Relaxed point defects in Cd4ZnO5 (R3m)

Each is one defect in a periodic cell, named by the atoms that it adds and removes. Nearby atoms may have rearranged, and its site needn't be the most stable one. Unless it was free, the lattice is the bulk crystal's, which may come from another functional.

One interstitial Na atom (Cd28NaO35Zn7), relaxed in r2SCAN with the lattice free:
71
Lattice="-8.865 -3.0709 0.0001 7.092 -6.1418 0 -21.2758 4.0948 14.4482" pbc="T T T"
Cd -1.76 -3.066 0
O -3.532 -6.197 2.105
O -7.026 -6.106 2.105
O -3.585 0.035 2.105
O -0.033 -6.108 2.173
O -8.853 -3.121 2.173
O -1.759 -3.066 2.211
O -5.257 -3.04 2.173
Cd -5.305 -7.161 2.944
Cd -3.529 -4.158 2.898
Cd -10.685 -4.058 2.898
Cd -7.038 -4.084 2.893
Cd 0.071 -4.052 2.898
Cd -8.866 -1.057 2.893
Cd -5.331 -0.987 2.893
O -8.51 -6.822 5.06
O -3.41 -4.554 5.06
O -11.088 -3.963 5.06
O -6.741 -3.969 5.123
O -8.915 -1.372 5.123
O -5.579 -0.787 5.123
O -12.397 -1.019 5.167
Na -10.624 -6.137 5.606
Zn -5.145 -5.189 5.693
Zn -10.771 -2.144 5.693
Zn -7.078 -2.042 5.688
Zn -14.185 -1.865 5.693
Zn -8.032 -5.147 5.852
Zn -12.778 -4.387 5.852
Zn -9.29 0.336 5.852
O -12.392 -5.089 7.59
O -8.834 -5.13 7.59
O -17.74 -2.049 7.59
O -14.136 -2.05 7.646
O -10.635 -2.009 7.646
O -7.078 -2.042 7.629
O -12.421 1.003 7.646
Cd -14.171 -6.15 8.406
Cd -15.931 -3.06 8.405
Cd -8.862 -3.058 8.405
Cd -12.372 -3.032 8.537
Cd -17.716 0.005 8.482
Cd -14.154 -0.034 8.537
Cd -10.667 0.011 8.537
O -15.952 -3.065 10.586
O -8.848 -3.074 10.586
O -21.257 0.012 10.586
O -17.716 0.005 10.623
O -19.493 -3.073 10.687
O -12.402 -3.059 10.687
O -14.162 0.005 10.687
Cd -17.696 -4.11 11.425
Cd -14.198 -4.097 11.425
Cd -23.028 -0.991 11.425
Cd -19.506 -1.003 11.431
Cd -15.948 -1.041 11.431
Cd -17.695 2.06 11.431
Cd -12.397 -1.019 11.514
O -26.565 -1.003 13.608
O -23.038 -0.999 13.61
O -19.511 -1.012 13.608
O -15.938 -1.04 13.608
O -24.79 2.045 13.61
O -21.278 2.04 13.61
O -21.262 -4.089 13.693
Cd -24.802 -2.058 14.366
Cd -14.181 -2.067 14.417
Cd -21.278 -2.021 14.417
Cd -17.734 -2.04 14.366
Cd -26.555 1.032 14.417
Cd -19.479 1.042 14.366
